Relaxed point defects in AgBi5Nb4O18 (Cm)

Each is one defect in a periodic cell, named by the atoms that it adds and removes. Nearby atoms may have rearranged, and its site needn't be the most stable one. Unless it was free, the lattice is the bulk crystal's, which may come from another functional.

Nb in place of one Ag atom (Ag3Bi20Nb17O72, charge +4), loosely relaxed in r2SCAN:
112
Lattice="11.0045 0 -0.003 5.3464 0 11.0926 2.829 -12.5317 -5.5478" pbc="T T T"
Nb 13.795 -12.526 -5.4
O 12.443 -11.165 -4.337
O 6.696 -10.87 -4.18
O 2.44 -8.603 -3.033
O 7.939 -8.592 -2.955
Nb 8.263 -10.436 -2.868
Nb 13.831 -10.408 -2.893
Bi 5.749 -7.508 -2.512
Bi 11.217 -7.518 -2.535
O 4.496 -10.436 -1.92
O 9.976 -10.421 -1.878
O 12.606 -10.95 -1.538
O 7.113 -10.917 -1.42
O 9.739 -6.321 -1.265
O 12.512 -6.264 -1.297
O 4.235 -6.316 -1.247
O 7.007 -6.211 -1.245
O 5.939 -8.599 -0.302
O 11.513 -8.618 -0.328
O 8.835 -3.871 -0.275
Nb 10.997 -10.392 -0.086
O 3.085 -4.015 -0.146
Nb 2.732 -2.217 -0.111
Nb 8.244 -2.104 -0.11
Nb 5.475 -10.391 -0.025
Ag 5.541 -0.001 0
Bi 8.183 -7.487 0.212
Bi 13.691 -7.497 0.233
Bi 10.939 -5.028 0.219
Bi 5.415 -5.064 0.273
O 12.036 -2.167 0.789
O 9.414 -10.125 0.938
O 14.886 -10.201 0.964
O 6.781 -2.319 0.996
O 9.618 -1.363 1.209
O 12.168 -10.859 1.42
O 3.87 -1.664 1.367
O 6.649 -10.785 1.48
O 4.119 -6.308 1.526
O 6.857 -6.283 1.506
O 9.607 -6.275 1.487
O 12.363 -6.276 1.5
O 11.536 0 2.162
O 8.811 -12.53 2.276
O 5.887 0.001 2.4
O 10.607 -3.928 2.515
Nb 8.307 -10.419 2.631
O 5.11 -3.94 2.6
Nb 13.702 -10.412 2.701
O 13.392 -8.59 2.729
Nb 5.434 -2.097 2.681
Nb 11.002 -2.123 2.656
O 7.866 -8.62 2.769
Bi 5.666 -7.54 3.03
Bi 11.141 -7.469 2.993
Bi 8.389 -5.012 3.013
Bi 13.925 -5.024 3.034
Bi 2.752 0.001 2.988
Bi 8.098 0 2.986
O 10.05 -10.361 3.564
O 15.527 -10.397 3.635
O 12.67 -2.097 3.627
O 7.146 -2.109 3.672
O 9.777 -1.58 4.011
O 4.284 -1.614 4.129
O 12.544 -10.932 4.186
O 7.425 -11.183 4.295
O 9.682 -6.268 4.25
O 15.181 -6.321 4.299
O 6.908 -6.211 4.284
O 12.408 -6.216 4.299
O 8.68 -3.914 5.219
O 14.114 -3.933 5.243
O 7.873 0.001 5.204
O 13.354 0 5.224
O 17.009 -8.66 5.269
Nb 16.418 -10.427 5.433
Nb 10.908 -10.316 5.433
O 11.254 -8.517 5.408
Nb 8.167 -2.14 5.463
Nb 13.651 -2.141 5.52
Ag 5.421 -0.001 5.513
Ag 10.923 -0.001 5.527
Bi 8.111 -7.502 5.768
Bi 13.591 -7.469 5.821
Bi 5.353 -5.047 5.757
Bi 10.861 -5.035 5.78
O 9.198 -10.384 6.329
O 14.952 -10.212 6.537
O 6.584 -2.403 6.487
O 12.058 -2.329 6.514
O 6.778 -6.257 7.034
O 9.535 -6.255 7.047
O 9.338 -1.674 6.97
O 14.824 -1.748 7.026
O 15.034 -6.25 7.051
O 12.294 -6.222 7.071
O 11.385 0.001 8.032
Nb 5.476 -2.113 8.181
Nb 10.874 -2.119 8.25
O 10.563 -3.941 8.28
O 16.042 -3.911 8.324
Bi 8.102 -0.003 8.429
Bi 13.54 0 8.404
Bi 8.314 -5.059 8.543
Bi 13.843 -4.991 8.576
O 7.223 -2.17 9.11
O 12.699 -2.134 9.185
O 9.718 -1.597 9.734
O 15.605 -1.345 9.841
O 13.343 0 10.644
O 7.211 -0.004 10.69

Nb in place of one Bi atom (Ag4Bi19Nb17O72, charge +2), loosely relaxed in r2SCAN:
112
Lattice="11.0045 0 -0.003 5.3464 0 11.0926 2.829 -12.5317 -5.5478" pbc="T T T"
O 12.307 -10.894 -4.17
O 6.419 -11.164 -3.974
O 7.821 -8.713 -3.052
Nb 8.302 -10.535 -2.912
Nb 13.869 -10.361 -2.914
O 2.547 -8.559 -2.773
Nb 5.563 -12.528 -2.517
Bi 5.746 -7.524 -2.5
Bi 11.258 -7.504 -2.485
O 4.623 -10.486 -1.999
O 9.934 -10.4 -1.899
O 7.065 -11.139 -1.523
O 12.664 -11.009 -1.543
O 7.033 -6.261 -1.259
O 9.777 -6.32 -1.251
O 4.256 -6.276 -1.235
O 12.513 -6.199 -1.232
O 6.001 -8.615 -0.333
O 11.529 -8.628 -0.347
O 8.708 -3.945 -0.251
O 3.303 -3.843 -0.188
Nb 5.498 -10.403 -0.095
Nb 11.002 -10.413 -0.074
Nb 8.24 -2.138 -0.072
Nb 2.681 -2.081 -0.042
Bi 10.947 -5.075 0.236
Bi 8.162 -7.513 0.322
Bi 13.705 -7.513 0.263
Bi 5.412 -4.988 0.29
O 12.057 -2.429 0.847
O 9.441 -10.167 0.927
O 14.92 -10.22 0.885
O 6.611 -2.302 0.901
O 6.692 -10.882 1.335
O 12.191 -10.837 1.38
O 9.472 -1.639 1.38
O 4.113 -6.265 1.519
O 9.635 -6.289 1.541
O 12.351 -6.3 1.504
O 6.853 -6.245 1.541
O 3.587 -1.366 1.576
O 5.978 0.001 2.274
O 11.942 0.001 2.339
O 4.991 -3.817 2.5
O 7.864 -8.581 2.589
O 13.41 -8.585 2.619
Nb 11.038 -2.169 2.634
Nb 5.474 -1.997 2.634
Nb 8.222 -10.426 2.667
Nb 13.726 -10.437 2.692
O 10.724 -3.971 2.774
Bi 8.277 0 2.934
Bi 11.201 -7.543 3.049
Bi 13.924 -5.008 3.045
Bi 5.647 -7.508 3.067
Bi 8.43 -5.027 3.062
O 12.797 -2.041 3.547
O 9.948 -10.382 3.638
O 15.473 -10.398 3.633
O 7.104 -2.129 3.648
O 9.835 -1.521 4.005
O 4.233 -1.39 4.023
O 7.062 -10.891 4.101
O 12.578 -10.919 4.136
O 9.686 -6.331 4.315
O 12.431 -6.254 4.311
O 15.209 -6.27 4.286
O 6.95 -6.21 4.297
O 13.299 0.001 4.993
O 8.698 -3.902 5.199
O 14.176 -3.914 5.213
O 7.881 0 5.156
O 16.887 -8.586 5.293
O 11.481 -8.687 5.355
Ag 13.662 -12.53 5.491
Nb 10.858 -10.45 5.502
Nb 16.417 -10.394 5.473
Nb 8.172 -2.118 5.474
Nb 13.674 -2.127 5.453
Ag 5.474 -0.002 5.551
Ag 10.886 -0.001 5.571
Bi 8.119 -7.456 5.786
Bi 13.589 -7.545 5.835
Bi 10.876 -5.019 5.81
Bi 5.331 -5.015 5.872
O 14.792 -10.228 6.447
O 9.23 -10.097 6.395
O 12.091 -2.31 6.435
O 6.61 -2.366 6.474
O 9.36 -1.695 6.93
O 14.867 -1.646 6.882
O 12.289 -6.265 7.063
O 15.028 -6.285 7.087
O 6.804 -6.241 7.089
O 9.523 -6.229 7.052
O 5.889 0 7.96
O 11.403 0.001 7.965
O 16.038 -3.949 8.134
O 10.582 -3.946 8.17
Nb 5.393 -2.103 8.217
Nb 10.896 -2.094 8.241
Bi 8.063 0.001 8.464
Bi 13.585 0.001 8.518
Bi 8.372 -4.988 8.597
Bi 13.824 -5.022 8.61
O 7.119 -2.15 9.186
O 12.643 -2.131 9.181
O 15.238 -1.642 9.649
O 9.749 -1.613 9.686
O 7.697 0 10.625
O 13.292 0.001 10.722
Ag 16.326 -0.001 11.07

Bi in place of one O atom (Ag4Bi21Nb16O71, charge +1), loosely relaxed in r2SCAN:
112
Lattice="11.0045 0 -0.003 5.3464 0 11.0926 2.829 -12.5317 -5.5478" pbc="T T T"
O 6.737 -10.858 -4.139
O 12.26 -10.846 -4.145
O 14.283 -12.529 -3.127
O 7.966 -8.622 -2.975
Nb 13.809 -10.43 -2.896
O 2.514 -8.566 -2.872
Nb 8.316 -10.463 -2.838
Bi 5.457 -12.524 -2.568
Bi 11.001 -12.519 -2.621
Bi 11.323 -7.687 -2.488
Bi 5.773 -7.629 -2.475
O 4.553 -10.406 -1.937
O 10.054 -10.381 -1.909
O 7.177 -10.916 -1.396
O 12.651 -10.917 -1.443
O 7.177 -6.428 -1.317
O 4.331 -6.26 -1.295
O 12.532 -6.276 -1.275
O 9.866 -6.499 -1.164
O 10.654 -12.527 -0.404
O 5.972 -8.6 -0.362
O 8.708 -3.97 -0.366
O 16.184 -12.472 -0.349
O 11.539 -8.649 -0.273
Ag 13.783 -12.499 -0.152
O 3.214 -3.913 -0.199
Nb 5.439 -10.39 -0.057
Nb 8.171 -2.199 -0.102
Nb 2.711 -2.12 -0.093
Nb 11.022 -10.455 -0.042
Ag 10.953 -0.046 0.007
Bi 8.2 -7.56 0.241
Bi 10.936 -5.075 0.244
Bi 13.694 -7.577 0.3
Bi 5.361 -4.978 0.47
O 14.874 -10.019 0.901
O 6.598 -2.463 0.917
O 12.131 -2.295 0.896
O 9.431 -10.212 0.979
O 12.23 -10.885 1.397
O 6.644 -10.725 1.433
O 9.364 -1.742 1.363
O 3.919 -1.642 1.369
O 6.876 -6.339 1.54
O 9.585 -6.261 1.499
O 12.317 -6.294 1.468
O 4.036 -6.373 1.61
O 14.454 -12.303 2.347
O 5.969 -0.018 2.423
O 13.324 -8.503 2.588
O 10.642 -3.974 2.632
Nb 10.943 -2.123 2.641
Nb 8.218 -10.349 2.676
Nb 13.754 -10.322 2.715
O 5.069 -3.95 2.715
Nb 5.4 -2.09 2.66
O 7.919 -8.532 2.838
Bi 10.708 -12.459 2.949
Bi 11.116 -7.586 3.013
Bi 8.423 -5.037 3.012
Bi 5.667 -7.576 3.085
Bi 13.85 -5.076 3.053
O 9.944 -10.39 3.629
O 7.18 -2.14 3.585
O 12.677 -2.12 3.625
O 15.469 -10.23 3.659
O 7.06 -10.96 4.119
O 12.613 -10.862 4.122
O 4.274 -1.637 4.139
O 9.784 -1.618 4.079
O 12.423 -6.322 4.234
O 9.656 -6.34 4.262
O 15.161 -6.345 4.296
O 6.905 -6.221 4.337
O 10.537 -12.481 5.16
O 11.358 -8.6 5.214
O 8.643 -3.951 5.238
O 16.975 -8.585 5.321
O 13.974 -4.011 5.328
Nb 8.072 -2.19 5.367
Ag 13.723 -12.509 5.538
Nb 10.909 -10.412 5.507
Nb 16.419 -10.379 5.469
Nb 13.618 -2.176 5.464
Ag 5.398 -0.006 5.555
Bi 10.986 -5.055 5.735
Bi 13.61 -7.66 5.771
Bi 8.187 -7.49 5.791
Bi 5.372 -5.143 5.767
O 6.531 -2.378 6.437
O 12.006 -2.132 6.432
O 9.312 -10.16 6.469
O 14.847 -10.224 6.478
O 14.835 -1.788 6.938
O 9.246 -1.617 6.871
O 15.165 -6.512 6.992
O 12.353 -6.381 6.96
O 6.856 -6.267 7.08
O 9.592 -6.177 7.054
Nb 10.743 -1.477 8.041
O 5.74 -0.02 7.983
O 16.188 -4.061 8.236
Nb 5.391 -2.213 8.189
Bi 14.016 -5.245 8.519
Bi 13.875 -0.02 8.534
Bi 8.21 -5.102 8.574
Bi 11.304 -4.018 8.749
O 12.481 -2.08 9.126
O 7.113 -2.115 9.165
O 15.186 -1.679 9.608
O 9.674 -1.408 9.606
O 13.282 -0.02 10.692

Bi in place of one O atom (Ag4Bi21Nb16O71, charge +3), loosely relaxed in r2SCAN:
112
Lattice="11.0045 0 -0.003 5.3464 0 11.0926 2.829 -12.5317 -5.5478" pbc="T T T"
O 12.117 -10.87 -4.158
O 6.696 -10.768 -4.112
O 14.333 -12.521 -3
Nb 13.534 -10.705 -2.937
Nb 8.323 -10.349 -2.888
O 7.995 -8.524 -2.903
Bi 5.107 -9.374 -2.72
O 2.874 -8.815 -2.66
Bi 5.82 -6.497 -2.672
Bi 11.178 -7.474 -2.602
O 10.014 -10.45 -1.887
O 12.586 -11.011 -1.358
O 7.105 -10.867 -1.439
O 9.797 -6.303 -1.298
O 12.466 -6.236 -1.308
O 4.102 -6.184 -1.207
O 7.166 -5.823 -0.998
O 5.599 -8.731 -0.525
O 16.159 -12.5 -0.391
O 8.926 -3.856 -0.314
O 11.439 -8.606 -0.231
O 3.002 -3.987 -0.232
Ag 8.233 -12.516 0.001
Nb 10.921 -10.373 -0.041
Nb 2.668 -2.137 -0.042
Nb 8.259 -2.111 -0.016
Ag 5.485 -0.061 0.012
Nb 5.523 -10.548 0.068
Bi 13.74 -7.522 0.118
Bi 8.193 -7.362 0.149
Bi 11.021 -5.037 0.225
Bi 5.377 -4.946 0.394
O 14.853 -10.343 0.923
O 9.341 -10.173 0.948
O 6.679 -2.466 0.956
O 12.091 -2.262 0.971
O 12.116 -10.893 1.426
O 9.596 -6.254 1.404
O 12.391 -6.323 1.441
O 3.896 -1.775 1.427
O 6.688 -10.755 1.496
O 4.09 -6.35 1.534
O 9.423 -1.66 1.467
O 6.803 -6.297 1.552
O 5.879 -0.044 2.42
Nb 13.666 -10.47 2.625
O 13.344 -8.642 2.686
O 5.132 -4.019 2.68
O 10.641 -4.004 2.732
Nb 5.459 -2.155 2.696
Nb 10.936 -2.156 2.724
Nb 8.242 -10.366 2.766
O 7.932 -8.546 2.865
Bi 11.176 -7.595 2.912
Bi 5.648 -7.549 3.048
Bi 13.9 -5.064 2.955
Bi 8.342 -4.996 2.956
Bi 2.751 -0.152 2.967
Bi 8.009 -0.09 3.033
O 10.03 -10.467 3.565
O 15.442 -10.436 3.596
O 7.18 -2.163 3.631
O 12.716 -2.147 3.652
O 12.368 -6.244 4.145
O 4.3 -1.621 4.139
O 12.601 -10.994 4.152
O 7.078 -10.924 4.178
O 9.633 -6.327 4.156
O 9.829 -1.66 4.186
O 15.15 -6.322 4.292
O 6.904 -6.212 4.294
O 8.552 -3.991 5.099
O 11.351 -8.592 5.183
O 16.851 -8.58 5.281
O 14.181 -3.992 5.258
O 7.799 -0.097 5.252
Nb 10.965 -10.416 5.36
Nb 16.317 -10.358 5.363
Bi 10.848 -4.903 5.404
Ag 8.202 -12.527 5.521
Nb 8.143 -2.194 5.517
Nb 13.65 -2.238 5.493
Ag 10.876 -0.112 5.63
Bi 8.197 -7.394 5.704
Bi 13.612 -7.394 5.753
Bi 5.398 -5.039 5.776
O 9.35 -10.308 6.426
O 14.778 -10.208 6.452
O 12.08 -2.454 6.498
O 6.549 -2.437 6.475
O 12.47 -5.858 6.733
O 9.54 -6.023 6.858
O 9.347 -1.971 7.015
O 14.826 -1.737 6.959
O 6.844 -6.283 7.074
O 15.141 -6.297 7.075
O 11.341 -0.137 8.033
O 5.917 -0.037 7.963
Nb 5.406 -2.041 8.226
O 16.161 -3.969 8.278
Nb 10.904 -2.245 8.305
O 10.718 -4.137 8.445
Bi 8.105 -0.084 8.477
Bi 13.523 -0.116 8.529
Bi 14.073 -4.739 8.633
Bi 8.17 -4.883 8.65
O 7.154 -2.17 9.165
O 12.706 -2.201 9.186
O 9.771 -1.766 9.74
O 15.267 -1.583 9.667
O 7.796 -0.053 10.694
O 13.248 -0.056 10.727

Bi in place of one O atom (Ag4Bi21Nb16O71, charge +5), loosely relaxed in r2SCAN:
112
Lattice="11.0045 0 -0.003 5.3464 0 11.0926 2.829 -12.5317 -5.5478" pbc="T T T"
Ag 2.858 -12.527 -5.522
O 6.708 -10.866 -4.119
O 12.258 -10.871 -4.13
O 8.802 -12.518 -3.182
O 14.316 -12.513 -3.104
O 7.816 -8.634 -2.951
Nb 13.794 -10.428 -2.892
O 2.456 -8.566 -2.91
Nb 8.344 -10.524 -2.846
Bi 11.241 -7.669 -2.47
Bi 5.749 -8.128 -2.372
O 4.583 -10.353 -1.924
O 10.037 -10.385 -1.888
O 6.959 -6.347 -1.497
O 4.242 -6.104 -1.528
O 7.18 -10.955 -1.414
O 12.664 -10.906 -1.423
O 9.793 -6.354 -1.217
O 12.453 -6.289 -1.239
O 5.983 -8.664 -0.33
O 11.52 -8.607 -0.289
O 8.765 -3.936 -0.286
Ag 13.758 -12.53 -0.082
O 3.156 -3.962 -0.128
Nb 8.213 -2.149 -0.056
Nb 5.455 -10.544 0.001
Nb 11.025 -10.437 -0.038
Nb 2.734 -2.14 -0.047
Bi 8.146 -7.481 0.233
Bi 13.616 -7.577 0.279
Bi 10.933 -5.04 0.324
Bi 5.31 -4.903 0.551
O 9.413 -10.179 0.93
O 6.641 -2.394 0.925
O 12.141 -2.291 0.941
O 14.915 -10.169 0.963
O 6.706 -10.823 1.419
O 12.209 -10.785 1.427
O 9.392 -1.675 1.423
O 3.919 -1.633 1.404
O 4.052 -6.314 1.534
O 6.802 -6.297 1.499
O 9.578 -6.298 1.484
O 12.322 -6.326 1.498
O 14.227 -12.442 2.364
O 13.379 -8.496 2.605
O 5.13 -3.961 2.591
Nb 8.287 -10.356 2.66
Nb 13.751 -10.314 2.735
O 7.925 -8.532 2.668
O 10.631 -3.967 2.694
Nb 10.976 -2.097 2.657
Nb 5.462 -2.047 2.695
Bi 8.303 -5.013 2.922
Bi 10.894 -12.495 2.968
Bi 11.09 -7.615 2.995
Bi 13.835 -5.079 3.011
Bi 2.658 -0.017 2.952
Bi 8.235 -0.036 2.975
Bi 16.708 -12.485 3.064
Bi 5.659 -7.615 3.089
O 10.005 -10.421 3.602
O 7.175 -2.05 3.624
O 15.492 -10.313 3.665
O 12.676 -2.137 3.69
O 7.098 -10.973 4.08
O 12.633 -10.9 4.142
O 4.315 -1.65 4.149
O 9.824 -1.578 4.114
O 9.617 -6.317 4.176
O 12.36 -6.267 4.193
O 15.146 -6.365 4.273
O 6.899 -6.236 4.295
O 8.565 -3.919 4.994
O 10.64 -12.519 5.144
O 16.118 -12.497 5.203
O 11.392 -8.596 5.228
Bi 10.803 -4.856 5.234
O 14.127 -3.998 5.245
O 13.337 -0.005 5.233
O 17.106 -8.595 5.293
O 7.911 -0.023 5.255
Nb 10.917 -10.403 5.505
Nb 16.413 -10.372 5.51
Nb 8.172 -2.156 5.474
Nb 13.654 -2.217 5.498
Ag 5.462 -0.025 5.54
Bi 5.31 -5.079 5.673
Bi 8.094 -7.441 5.848
Bi 13.455 -7.454 5.88
O 9.321 -10.144 6.47
O 14.863 -10.073 6.5
O 6.603 -2.42 6.502
O 12.099 -2.492 6.575
O 12.08 -6.054 6.855
O 14.882 -1.784 6.949
O 9.495 -5.598 6.96
O 9.434 -2.026 6.953
O 15.061 -6.274 7.05
O 6.757 -6.237 7.096
O 5.898 -0.027 7.967
Nb 5.455 -2.064 8.21
Nb 11.01 -1.697 8.168
Bi 11.033 -5.002 8.413
O 16.23 -3.993 8.395
Bi 7.851 -4.921 8.575
Bi 14.219 -4.911 8.599
O 7.17 -2.123 9.192
O 12.617 -2.141 9.188
O 9.823 -1.745 9.642
O 15.238 -1.565 9.632
Ag 10.863 -0.021 11.055

Bi in place of one O atom (Ag4Bi21Nb16O71, charge -1), loosely relaxed in r2SCAN:
112
Lattice="11.0045 0 -0.003 5.3464 0 11.0926 2.829 -12.5317 -5.5478" pbc="T T T"
O 6.761 -10.821 -4.132
O 12.259 -10.707 -4.09
O 14.279 -12.507 -3.11
Nb 8.315 -10.449 -2.818
Nb 13.813 -10.396 -2.846
O 7.958 -8.611 -2.83
O 2.509 -8.548 -2.753
Bi 11.266 -7.664 -2.522
Bi 5.776 -7.639 -2.486
O 4.583 -10.391 -1.927
O 10.071 -10.417 -1.918
O 7.198 -10.942 -1.374
O 12.681 -10.925 -1.394
O 7.101 -6.38 -1.266
O 4.177 -6.453 -1.191
O 9.804 -6.475 -1.21
O 12.458 -6.307 -1.245
O 16.207 -12.464 -0.356
O 5.997 -8.606 -0.362
O 8.657 -3.981 -0.393
O 11.451 -8.648 -0.289
O 3.197 -3.938 -0.218
Ag 13.792 -12.518 -0.122
Nb 8.187 -2.194 -0.135
Nb 2.731 -2.134 -0.098
Nb 11.019 -10.458 -0.038
Nb 5.467 -10.398 -0.046
Ag 10.955 0 0.043
Bi 8.213 -7.57 0.214
Bi 13.687 -7.581 0.213
Bi 10.955 -5.114 0.169
Bi 5.365 -5.061 0.335
O 14.907 -10.03 0.923
O 6.621 -2.409 0.899
O 12.16 -2.289 0.912
O 9.442 -10.232 0.982
O 12.24 -10.867 1.407
O 6.682 -10.699 1.433
O 3.928 -1.656 1.371
O 9.402 -1.748 1.372
O 6.89 -6.333 1.517
O 9.599 -6.267 1.457
O 12.334 -6.275 1.463
O 4.033 -6.375 1.57
O 14.482 -12.321 2.34
O 5.982 -0.022 2.417
O 8.602 -12.527 2.456
O 5.101 -3.971 2.639
Nb 10.932 -2.144 2.634
Nb 8.218 -10.345 2.709
Nb 13.766 -10.339 2.72
O 13.346 -8.525 2.674
O 10.677 -3.986 2.666
Nb 5.42 -2.123 2.651
O 7.928 -8.511 2.777
Bi 8.165 -0.001 2.925
Bi 10.744 -12.451 2.958
Bi 11.136 -7.604 2.986
Bi 8.403 -5.076 2.966
Bi 13.844 -5.091 2.998
Bi 2.61 -0.005 2.977
Bi 5.653 -7.584 3.061
O 9.979 -10.375 3.627
O 7.193 -2.15 3.591
O 12.692 -2.091 3.626
O 15.483 -10.262 3.666
O 12.632 -10.909 4.135
O 4.302 -1.67 4.138
O 9.796 -1.642 4.098
O 7.136 -10.837 4.199
O 9.598 -6.416 4.199
O 12.453 -6.343 4.198
O 15.16 -6.335 4.269
O 6.891 -6.212 4.284
O 7.831 -0.009 5.134
O 10.541 -12.474 5.173
O 11.369 -8.604 5.181
O 16.886 -8.54 5.243
O 16.212 -12.426 5.264
O 8.634 -3.972 5.277
O 13.975 -4.008 5.347
Nb 8.1 -2.189 5.391
Nb 10.917 -10.408 5.51
Nb 16.399 -10.36 5.506
Nb 13.634 -2.176 5.465
Ag 13.764 -12.506 5.552
Ag 5.403 -0.022 5.573
Bi 8.128 -7.558 5.711
Bi 13.624 -7.624 5.711
Bi 5.359 -5.152 5.784
Bi 10.884 -5.077 5.754
O 6.538 -2.346 6.44
O 12.028 -2.108 6.421
O 14.826 -10.153 6.507
O 9.343 -10.135 6.503
O 12.335 -6.42 6.945
O 9.256 -1.617 6.895
O 15.109 -6.474 6.979
O 6.786 -6.36 7.009
O 9.504 -6.356 6.971
O 14.822 -1.75 6.972
Nb 10.773 -1.527 8.084
O 16.152 -4.027 8.225
Nb 5.393 -2.188 8.206
Bi 13.879 -5.165 8.517
Bi 8.292 -5.109 8.532
Bi 11.071 -4.109 8.536
Bi 13.833 -0.012 8.585
O 7.139 -2.112 9.161
O 12.661 -1.813 9.21
O 15.277 -1.662 9.679
O 9.702 -1.432 9.651

Bi in place of one O atom (Ag4Bi21Nb16O71, charge -3), loosely relaxed in r2SCAN:
112
Lattice="11.0045 0 -0.003 5.3464 0 11.0926 2.829 -12.5317 -5.5478" pbc="T T T"
O 6.742 -10.829 -4.121
O 12.254 -10.704 -4.085
O 14.282 -12.497 -3.126
O 7.929 -8.627 -2.853
Nb 8.334 -10.472 -2.809
Nb 13.828 -10.413 -2.847
O 2.501 -8.561 -2.731
Bi 5.782 -7.666 -2.478
Bi 11.28 -7.69 -2.513
O 4.58 -10.375 -1.92
O 10.06 -10.374 -1.904
O 7.196 -10.961 -1.375
O 12.669 -10.953 -1.405
O 7.107 -6.396 -1.275
O 4.178 -6.472 -1.19
O 9.804 -6.494 -1.212
O 12.454 -6.314 -1.248
O 10.631 -12.5 -0.402
O 6.013 -8.611 -0.382
O 8.665 -4.006 -0.393
O 16.203 -12.435 -0.327
O 11.482 -8.659 -0.297
O 3.225 -3.957 -0.202
Nb 8.226 -2.207 -0.168
Nb 2.789 -2.138 -0.141
Nb 11.018 -10.475 -0.02
Nb 5.464 -10.408 -0.032
Ag 10.984 -0.032 0.019
Bi 10.953 -5.118 0.142
Bi 8.208 -7.582 0.22
Bi 13.673 -7.603 0.223
Bi 5.359 -5.072 0.343
O 14.908 -9.999 0.927
O 6.645 -2.415 0.927
O 9.444 -10.19 0.988
O 12.189 -2.317 0.962
O 12.235 -10.878 1.414
O 6.689 -10.664 1.434
O 9.598 -6.266 1.446
O 9.366 -1.709 1.372
O 3.895 -1.604 1.39
O 6.892 -6.349 1.515
O 12.325 -6.267 1.454
O 4.028 -6.388 1.571
O 8.581 -12.505 2.443
O 14.498 -12.255 2.389
O 5.98 -0.002 2.406
Nb 10.96 -2.151 2.537
O 13.303 -8.517 2.607
O 5.062 -3.977 2.602
Nb 5.435 -2.123 2.572
Nb 8.236 -10.356 2.718
Nb 13.774 -10.329 2.74
O 10.623 -3.986 2.66
O 7.937 -8.511 2.801
Bi 8.207 -0.036 2.944
Bi 10.745 -12.51 2.97
Bi 11.135 -7.606 2.983
Bi 8.425 -5.066 2.959
Bi 13.857 -5.101 2.986
Bi 2.65 -0.044 2.994
Bi 5.671 -7.611 3.079
O 9.985 -10.374 3.629
O 15.451 -10.121 3.697
O 7.082 -2.142 3.691
O 12.602 -2.075 3.704
O 4.233 -1.65 4.138
O 9.724 -1.593 4.062
O 12.636 -10.88 4.155
O 7.127 -10.836 4.195
O 9.601 -6.409 4.19
O 12.464 -6.358 4.188
O 15.17 -6.345 4.266
O 6.898 -6.21 4.287
O 10.538 -12.447 5.187
O 11.364 -8.6 5.182
O 16.189 -12.374 5.251
O 16.934 -8.534 5.251
O 8.665 -4.003 5.28
O 13.98 -4.037 5.357
Nb 8.179 -2.199 5.352
Nb 13.675 -2.196 5.42
Ag 10.985 -0.01 5.386
Nb 10.914 -10.414 5.52
Nb 16.395 -10.364 5.512
Ag 5.416 -0.072 5.551
Bi 8.134 -7.564 5.691
Bi 13.616 -7.64 5.713
Bi 5.366 -5.167 5.789
Bi 10.888 -5.058 5.785
O 12.033 -2.076 6.448
O 9.331 -10.113 6.503
O 14.826 -10.124 6.517
O 6.588 -2.351 6.512
O 12.346 -6.421 6.947
O 9.253 -1.557 6.896
O 15.111 -6.493 6.968
O 6.793 -6.374 7.007
O 9.507 -6.359 6.966
O 14.797 -1.765 6.998
Nb 10.828 -1.481 8
Nb 5.415 -2.233 8.108
O 16.14 -4.068 8.229
Bi 13.862 -5.184 8.502
Bi 8.313 -5.127 8.529
Bi 11.07 -4.073 8.551
Bi 13.913 -0.077 8.588
O 7.051 -2.082 9.246
O 12.616 -1.775 9.245
O 9.666 -1.426 9.62
O 15.231 -1.616 9.681
Ag 10.936 -0.008 11.073
